Relaxed structures: amorphous Hf59Ta22Al19 oxide

A learned potential made each cell by melting and quenching, and DFT then relaxed it at 0 K.

A cell of the glass, with its volume free (Al7Hf20O68Ta7), relaxed in r2SCAN+rVV10:
102
Lattice="10.8083 0 0 0 10.8083 0 0 0 10.8083" pbc="T T T"
O 9.752 2.129 0.044
Hf 1.097 6.923 0.218
Ta 3.009 10.172 0.238
O 2.522 5.389 0.289
O 2.38 8.462 0.395
O 2.796 2.57 0.856
Hf 0.642 1.546 1.098
O 5.092 9.332 1.071
O 8.891 6.966 1.326
O 7.239 2.74 1.397
O 4.52 4.318 1.472
Hf 9.149 9.113 1.618
O 7.506 10.6 1.68
O 2.83 0.142 1.923
O 0.575 3.541 1.855
O 10.501 10.655 1.914
Al 6.139 4.044 2.058
Hf 2.412 4.478 2.063
Al 3.753 1.646 2.159
O 1.274 6.35 2.199
O 5.299 0.825 2.362
O 6.939 5.478 2.499
O 7.362 8.411 2.719
Ta 5.852 9.549 2.878
O 9.273 1.932 3.049
Hf 7.252 1.467 3.124
Al 10.169 3.437 3.208
O 0.948 1.617 3.326
O 9.73 5.113 3.345
O 10 8.024 3.303
O 3.239 2.811 3.389
Hf 8.269 6.55 3.353
O 6.099 3.083 3.547
Al 10.403 0.461 3.656
O 4.759 8.346 3.776
O 1.869 4.776 4.077
Hf 0.536 6.31 4.09
O 8.993 10.324 4.289
O 6.446 10.641 4.356
Ta 1.82 2.852 4.682
O 0.557 10.35 4.919
O 10.672 3.236 5.004
O 7.197 7.056 5.024
O 5.182 5.025 5.11
O 7.633 2.034 5.23
Al 6.424 3.658 5.166
O 1.243 7.771 5.196
Hf 5.221 7.094 5.29
Hf 10.136 8.781 5.346
O 9.658 6.73 5.39
O 7.927 4.515 5.624
O 2.218 1.365 5.748
Hf 7.752 0.006 5.991
Al 1.686 10.559 6.22
O 2.676 3.646 6.332
Hf 9.096 3.07 6.545
O 3.629 6.524 6.465
O 2.935 9.409 6.515
O 9.42 1.016 6.636
O 5.719 3.142 6.707
Hf 8.188 6.258 6.714
O 8.626 9.093 6.742
O 5.544 8.399 6.764
O 1.033 5.689 6.857
Hf 4.342 4.66 7.01
Hf 2.044 7.558 7.222
O 6.229 5.952 7.31
O 6.328 0.248 7.358
O 0.281 8.747 7.383
O 3.912 0.964 7.63
O 9.446 4.859 7.616
Hf 4.541 9.879 7.749
O 1.189 0.446 7.786
Hf 2.298 2.217 7.774
O 0.041 2.789 7.844
Al 10.391 1.049 8.105
Hf 5.731 1.974 8.344
O 7.942 2.635 8.358
O 3.999 3.106 8.488
Ta 0.442 4.972 8.482
O 8.576 7.148 8.622
Hf 5.377 7.175 8.691
O 3.611 8.269 8.667
Hf 9.672 8.934 8.831
O 4.217 5.537 8.928
O 1.44 6.697 9.001
O 9.519 0 9.13
O 6.095 9.06 9.12
O 1.831 3.795 9.159
O 4.474 10.785 9.917
O 6.944 0.948 10.007
O 5.854 3.214 10.021
O 10.375 5.673 10.126
Hf 3.885 4.071 10.274
O 6.49 6.621 10.302
O 1.573 0.434 10.443
Ta 7.975 2.667 10.364
Ta 8.34 6.385 10.436
O 8.164 4.535 10.471
O 8.055 8.969 10.63
O 10.468 8.423 10.672
Ta 6.452 10.075 10.664

A cell of the glass, with its volume free (Al6Hf20O69Ta8), relaxed in r2SCAN+rVV10:
103
Lattice="10.7346 0 0 0 10.7346 0 0 0 10.7346" pbc="T T T"
O 7.889 2.414 0.056
O 5.404 6.584 0.057
O 8.291 10.166 0.079
Hf 4.576 2.835 0.24
O 10.327 8.12 0.176
O 2.63 7.144 0.287
O 10.121 3.662 0.441
Ta 0.485 0.309 0.796
O 1.594 1.886 0.758
Ta 1.307 3.788 0.753
Ta 6.581 10.23 0.77
O 7.878 5.436 1.147
O 2.148 9.912 1.176
O 4.734 9.428 1.304
Al 8.958 2.686 1.367
Hf 8.699 7.331 1.366
Hf 1.154 7.943 1.504
O 9.857 1.239 1.551
O 4.24 1.442 1.782
O 5.675 3.639 1.785
O 7.153 8.625 1.889
Al 3.552 10.539 2.099
O 10.692 9.651 2.179
O 6.705 0.565 2.289
O 1.466 4.622 2.306
O 10.386 6.726 2.322
O 7.908 2.904 2.833
Hf 5.776 2.112 3.115
Hf 7.14 4.891 3.064
O 5.63 6.105 3.208
O 8.048 6.778 3.372
O 1.772 7.764 3.361
O 10.316 3.307 3.504
O 1.961 1.762 3.652
Hf 6.374 8.051 3.789
O 3.485 10.178 3.808
Al 10.505 10.029 3.896
O 3.325 4.443 3.996
O 9.559 0.754 4.132
Hf 1.545 3.629 4.161
O 4.431 7.932 4.192
Hf 9.886 6.476 4.328
O 6.001 3.844 4.495
O 9.843 8.529 4.529
Ta 9.037 2.442 4.561
O 4.588 1.713 4.69
Ta 2.707 8.509 4.816
O 1.256 10.125 4.808
O 8.537 4.741 4.86
Hf 4.535 5.594 4.892
O 7.107 9.434 4.99
O 0.652 5.361 5.108
O 7.172 1.632 5.184
Hf 2.692 0.846 5.257
O 6.191 6.932 5.722
O 3.07 6.671 5.81
O 1.868 2.795 6.029
Ta 5.517 2.698 6.185
O 1.057 8.004 6.18
O 9.216 6.918 6.255
O 9.697 2.571 6.353
Al 9.944 8.596 6.361
O 3.171 9.586 6.405
O 9.492 10.403 6.476
Hf 7.434 10.676 6.488
O 4.536 4.217 6.553
Hf 1.428 6.055 6.893
O 3.918 1.542 6.995
Hf 8.527 5.089 6.974
O 7.118 3.543 7.137
O 5.662 9.763 7.165
O 1.497 0.549 7.439
Ta 6.228 7.866 7.364
Hf 10.344 1.172 7.705
O 6.191 1.423 7.661
O 10.413 5.178 7.768
O 7.905 8.864 7.782
Hf 2.442 2.763 7.942
Hf 1.848 9.191 7.871
O 7.169 6.205 8.066
O 10.568 8.786 8.068
O 2.464 4.774 8.164
O 8.463 1.071 8.435
O 4.782 7.466 8.415
O 2.026 7.219 8.524
Hf 4.716 0.275 8.659
O 0.506 2.767 8.774
Ta 7.288 2.519 9.049
O 8.521 4.173 9.036
O 3.257 9.672 9.242
Al 10.305 4.253 9.325
O 3.536 1.869 9.434
Hf 9.166 8.985 9.457
O 5.858 3.833 9.661
Al 2.378 5.851 9.686
O 10.704 10.721 9.746
O 5.833 9.509 9.782
Hf 6.9 5.637 10.046
O 5.847 1.203 10.209
O 0.794 5.254 10.202
O 8.094 7.357 10.152
Hf 4.319 8.185 10.372
O 3.072 4.279 10.7

A cell of the glass, with its volume free (Al7Hf20O68Ta7), relaxed in r2SCAN+rVV10:
102
Lattice="10.812 0 0 0 10.812 0 0 0 10.812" pbc="T T T"
O 4.777 0.433 0.171
Hf 8.664 9.438 0.18
Hf 0.466 3.703 0.29
O 9.283 2.716 0.36
O 6.411 2.168 0.621
O 1.997 2.398 0.712
O 7.151 6.156 0.85
O 6.784 8.965 0.972
O 9.618 7.969 1.117
O 4.102 8.752 1.099
O 4.422 6.122 1.2
O 1.83 7.741 1.234
Al 4.07 4.336 1.311
O 9.115 0.038 1.615
Al 5.038 1.388 1.703
Hf 8.047 2.074 1.778
Ta 5.784 7.551 1.754
Ta 2.562 9.755 1.862
O 0.612 9.634 2.099
O 0.276 3.423 2.249
Al 8.032 5.508 2.237
O 3.357 0.625 2.288
O 4.317 2.868 2.335
O 9.789 5.811 2.342
Ta 0.189 7.54 2.277
O 2.685 4.576 2.394
Hf 2.206 2.473 2.717
O 7.865 3.82 2.675
O 6.359 0.918 2.792
O 6.872 6.609 3.112
O 0.863 0.988 3.385
Al 0.013 4.7 3.412
O 5.446 8.812 3.355
Ta 10.217 10.678 3.381
O 1.052 6.184 3.518
O 9.06 1.504 3.623
O 2.813 9.213 3.606
O 4.693 5.541 3.927
O 10.437 8.484 3.851
O 8.183 9.678 4.1
Ta 2.853 5.419 4.216
O 1.532 3.763 4.334
Hf 6.402 10.495 4.26
O 9.764 4.383 4.764
Hf 6.329 6.085 5.075
O 8.376 6.767 5.116
O 2.884 7.106 5.079
Hf 8.68 2.701 5.208
Ta 3.938 8.68 5.166
Hf 9.176 8.572 5.44
O 10.315 10.391 5.442
O 4.747 10.573 5.434
O 7.262 4.182 5.495
O 5.542 7.821 5.747
O 7.307 1.069 5.785
O 2.677 1.763 6.041
O 10.592 2.143 6.05
O 3.018 4.654 5.997
Hf 1.438 3.282 6.322
O 5.294 5.2 6.535
Hf 9.303 5.532 6.463
O 3.007 9.262 6.694
Al 10.62 0.585 6.871
O 0.43 5.113 6.86
Hf 3.475 0.373 7.145
O 10.02 7.472 7.107
O 8.206 9.326 7.118
O 8.85 3.58 7.207
Hf 6.776 4.015 7.593
O 7.643 5.976 7.57
O 1.252 0.028 7.739
Hf 7.338 0.293 7.724
O 4.9 2.927 7.765
Ta 3.949 4.666 7.785
O 9.28 0.951 7.992
O 2.192 3.826 8.197
O 5.311 10.767 8.225
Al 9.166 8.411 8.33
O 3.168 6.199 8.649
O 7.093 2.111 8.663
Hf 1.093 5.609 8.734
O 5.49 5.118 8.908
O 3.257 1.298 9.002
Hf 9.178 2.793 9.134
Hf 1.375 9.428 9.185
O 1.149 7.488 9.414
O 10.104 9.49 9.408
O 7.776 4.297 9.489
O 10.328 4.598 9.461
O 3.368 8.935 9.471
O 0.402 2.213 9.563
O 8.242 7.759 9.611
Hf 5.168 2.078 9.696
Hf 7.028 6.169 9.652
O 7.308 10.272 9.659
Al 1.884 1.405 10.07
Hf 5.32 9.576 10.05
O 5.405 7.498 10.181
O 4.255 3.567 10.548
Hf 3.201 7.102 10.529
O 1.767 5.243 10.696
O 1.737 10.575 10.785

A cell of the glass, with its volume free (Al6Hf20O69Ta8), relaxed in r2SCAN+rVV10:
103
Lattice="10.6755 0 0 0 10.6755 0 0 0 10.6755" pbc="T T T"
Al 1.514 6.433 0.137
O 3.041 7.523 0.198
O 0.839 2.234 0.357
O 7.158 7.68 0.475
O 2.134 4.787 0.6
O 10.658 9.115 0.581
O 5.587 2.08 0.714
O 6.072 10.098 0.655
O 2.996 10.226 0.828
Hf 0.928 0.267 0.903
Al 3.908 4.872 1.216
O 7.595 3.51 1.259
Hf 7.59 5.663 1.368
Al 8.943 2.255 1.78
O 5.632 5.138 1.771
Ta 2.894 8.521 1.847
O 1.339 7.114 1.854
Hf 1.571 3.251 1.977
O 9.397 6.358 2.044
Ta 6.647 8.871 1.981
O 3.679 3.368 2.093
O 10.008 0.763 2.304
O 10.096 3.516 2.325
O 4.738 8.253 2.271
O 8.492 9.264 2.301
Hf 10.303 8.258 2.421
O 1.828 1.35 2.55
Hf 5.879 2.987 2.605
O 3.46 6.026 2.558
O 1.362 9.59 2.622
O 7.633 1.625 2.9
O 6.896 7.048 2.88
O 7.886 4.668 3.294
O 1.125 4.64 3.536
Ta 5.188 6.412 3.46
Al 1.925 6.238 3.643
O 4.997 1.66 3.693
Ta 9.652 5.076 3.665
O 6.472 9.745 3.707
O 2.682 7.863 3.868
Hf 0.684 0.543 4.031
Hf 8.322 10.647 3.958
O 0.096 6.836 4.067
O 10.181 9.411 4.192
O 5.367 4.697 4.261
O 4.103 9.903 4.562
O 1.954 2.321 4.82
O 9.68 1.118 5.049
O 5.279 7.37 5.038
Hf 3.762 1.204 5.096
O 10.055 3.733 5.091
O 2.749 5.379 5.139
O 8.813 6.007 5.387
Ta 2.684 8.835 5.536
O 1.927 10.593 5.519
O 8.126 8.94 5.559
Ta 1.285 3.89 5.742
Hf 5.812 9.367 5.697
O 7.2 0.504 5.799
Hf 9.882 7.833 5.797
O 4.787 2.828 6.073
O 7.688 3.18 6.1
Hf 4.389 4.767 6.101
O 1.216 7.932 6.118
Al 9.34 2.424 6.218
Al 7.97 4.89 6.488
O 4.852 0.411 6.621
O 0.621 5.458 6.715
O 3.942 8.442 6.877
O 6.364 5.493 6.96
Hf 6.251 1.868 7.061
O 0.269 2.605 7.056
O 2.677 3.695 7.092
O 10.188 9.565 7.161
Hf 8.377 10.202 7.312
O 6.595 9.147 7.559
O 8.738 1.534 7.796
O 9.684 7.28 7.813
O 4.043 5.595 7.923
O 8.973 4.65 7.973
Ta 10.539 5.633 8.425
O 6.088 3.421 8.462
Hf 3.407 7.79 8.76
O 1.729 8.722 8.779
Ta 5.829 5.398 8.857
O 6.226 0.971 9.062
Hf 10.431 2.072 9.11
Hf 2.761 4.079 9.09
O 1.97 6.083 9.05
O 0.654 3.946 9.189
O 5.555 7.235 9.194
Hf 10.479 8.834 9.175
O 8.464 9.544 9.262
O 4.459 9.537 9.354
O 0.376 0.251 9.521
O 3.321 2.14 9.551
Hf 6.494 9.01 9.57
Hf 7.032 2.692 10.133
O 7.261 5.068 10.073
O 10.548 6.747 10.109
O 4.448 4.754 10.176
Hf 4.444 0.682 10.276
O 8.904 2.006 10.528

A cell of the glass, with its volume free (Al7Hf20O68Ta7), relaxed in r2SCAN+rVV10:
102
Lattice="10.5813 0 0 0 10.5813 0 0 0 10.5813" pbc="T T T"
O 4.163 6 0.057
O 1.052 8.314 0.175
Hf 5.462 7.735 0.33
O 1.755 5.023 0.434
O 3.623 9.153 0.473
O 8.549 10.023 0.613
O 6.048 1.41 0.753
O 7.687 3.755 0.97
Al 8.12 5.498 0.976
Ta 10.45 9.722 1.047
Al 6.862 10.438 1.156
Ta 1.084 3.258 1.322
O 9.851 5.832 1.256
O 7.01 6.741 1.516
O 6.147 9.012 1.834
O 1.631 1.587 1.892
Hf 3.354 5.598 1.932
O 9.837 8.188 1.94
O 10.14 3.303 2.31
O 4.95 4.218 2.345
O 4.274 7.426 2.258
Hf 6.375 2.854 2.357
Ta 3.327 9.212 2.37
O 1.502 9.721 2.383
O 9.885 0.31 2.484
O 1.638 6.574 2.544
O 2.431 3.907 2.719
O 4.226 0.095 2.941
O 7.119 0.652 2.85
Ta 10.474 6.763 3.049
Al 6.816 7.912 3.083
Al 8.588 0.031 3.704
Hf 0.791 1.058 3.718
O 7.595 3.698 3.671
O 9.309 5.44 3.841
O 8.23 8.767 3.845
Al 9.449 3.499 3.938
O 5.164 2.174 3.995
O 3.659 5.748 4.144
O 6.318 6.551 4.168
O 3.048 8.52 4.24
Hf 3.867 3.706 4.285
O 5.565 8.812 4.277
Hf 5.672 0.259 4.447
O 9.102 1.673 4.361
O 0.181 7.835 4.537
O 0.628 2.826 4.583
Ta 4.466 7.302 4.898
O 10.362 10.195 4.967
O 2.206 0.425 5.055
Hf 7.538 5.241 5.147
O 7.644 0.013 5.38
O 5.501 4.445 5.4
Hf 1.534 9.099 5.549
O 9.164 3.679 5.738
O 0.831 5.31 5.684
O 2.823 2.948 5.813
Hf 8.967 8.85 5.851
O 8.439 6.905 6.052
Ta 8.589 1.719 6.276
O 2.726 7.286 6.253
O 4.771 10.57 6.256
O 6.884 2.298 6.372
Hf 0.731 3.474 6.508
O 5.308 7.523 6.624
Hf 3.01 1.081 6.918
O 0.157 8.182 6.914
Ta 1.172 6.479 7.091
Hf 5.704 3.736 7.248
O 7.274 5.05 7.244
O 9.261 0.165 7.383
O 2.178 9.749 7.385
O 7.532 8.759 7.551
O 1.334 1.795 7.767
O 4.343 2.382 7.779
O 9.618 2.714 7.812
O 1.717 4.627 7.934
Hf 5.515 9.563 7.88
O 4.399 5.147 8.01
Hf 8.155 6.715 8.133
O 10.14 6.011 8.171
Al 4.978 6.737 8.158
O 6.565 0.579 8.416
O 3.904 0.128 8.864
O 1.879 7 8.93
O 4.252 8.162 8.869
Al 0.028 1.529 9.006
O 6.485 3.154 9.117
Hf 8.256 10.036 9.109
O 6.384 6.833 9.206
Hf 2.403 9.068 9.341
Hf 3.035 4.659 9.459
O 9.196 8.061 9.494
Hf 5.024 1.684 9.6
O 8.842 1.36 9.699
Hf 8.377 3.289 9.652
O 8.544 5.381 9.804
O 0.583 10.575 9.9
O 6.375 9.403 10.007
Hf 0.01 6.668 10.09
O 0.23 2.911 10.199
O 3.582 2.967 10.282

A cell of the glass, with its volume free (Al6Hf20O69Ta8), relaxed in r2SCAN+rVV10:
103
Lattice="10.8884 0 0 0 10.8884 0 0 0 10.8884" pbc="T T T"
O 5.464 4.645 0.276
Hf 3.915 6.539 0.279
O 2.982 8.436 0.258
Hf 9.78 3.945 0.39
O 7.939 4.927 0.419
O 9.92 0.688 0.509
O 2.97 4.571 0.485
O 10.352 5.908 0.614
O 5.89 1.364 0.86
O 0.508 8.042 1.213
Ta 9.481 7.676 1.318
Hf 4.28 3.153 1.453
Al 7.459 2.168 1.628
O 5.249 6.68 1.788
Hf 6.648 5.245 1.919
Hf 4.885 10.73 1.89
O 0.392 3.931 2.003
O 2.709 6.854 2.011
Ta 2.042 8.825 2.008
Al 10.019 0.163 2.148
O 8.907 3.162 2.11
O 8.054 6.762 2.139
O 3.433 1.304 2.247
Hf 0.965 5.864 2.169
O 9.316 9.421 2.237
O 6.309 9.213 2.327
O 1.099 10.492 2.319
O 8.154 0.699 2.446
O 6.23 3.308 2.353
O 3.769 9.301 2.809
O 3.636 4.008 3.09
O 10.294 6.706 3.12
O 10.592 1.285 3.401
Hf 5.284 7.739 3.489
O 5.818 0.437 3.638
Hf 10.253 3.285 3.632
Ta 7.577 10.105 3.565
Hf 1.836 1.158 3.65
O 6.519 6.153 3.906
O 1.497 8.294 3.898
O 1.662 5.541 4.072
Hf 8.543 6.432 4.197
O 8.488 8.521 4.262
O 1.242 2.928 4.466
O 8.989 4.537 4.453
Hf 2.934 4.062 4.922
O 3.442 1.841 4.997
O 3.918 7.478 4.988
O 6.179 8.846 4.972
Al 5.049 0.975 5.095
Al 2.195 6.918 5.076
O 1.671 10.821 5.201
Al 0.895 9.247 5.306
O 7.904 10.774 5.294
O 4.849 4.39 5.616
O 4.261 10.553 6.022
O 10.246 9.379 6.146
O 6.006 1.849 6.216
O 8.375 6.906 6.173
Hf 8.101 8.995 6.257
O 2.494 5.609 6.368
O 1.541 7.977 6.4
Hf 4.683 8.702 6.473
O 10.237 4.3 6.767
Hf 2.705 0.923 6.936
Ta 5.581 3.479 7.019
O 1.039 1.971 7.309
O 7.297 4.284 7.446
O 6.401 8.607 7.531
O 3.626 2.78 7.552
Hf 8.979 5.637 7.604
O 1.721 10.287 7.885
Hf 1.668 6.473 8.028
O 10.53 6.88 8.037
O 9.152 1.928 8.12
Ta 10.687 3.093 8.123
Hf 10.786 9.077 8.103
O 3.769 8.463 8.193
O 8.723 8.981 8.223
O 3.969 0.288 8.539
O 1.328 4.471 8.62
O 5.104 4.51 8.682
O 6.328 2.281 8.961
O 7.522 6.367 8.975
O 1.383 8.242 9.238
O 10.349 10.745 9.172
Hf 3.217 3.999 9.312
O 9.314 4.351 9.252
O 3.169 6.087 9.325
Ta 7.082 8.17 9.368
Ta 2.858 9.6 9.481
Hf 8.568 0.82 9.618
Hf 6.989 4.237 9.632
O 6.878 10.581 9.613
Ta 5.245 0.948 9.803
O 0.205 2.573 10.101
Al 0.42 0.81 10.334
O 5.558 7.672 10.253
O 3.915 2.331 10.372
O 1.889 10.876 10.549
O 8.494 8.282 10.728
O 8.077 2.475 10.762
O 4.464 10.317 10.817
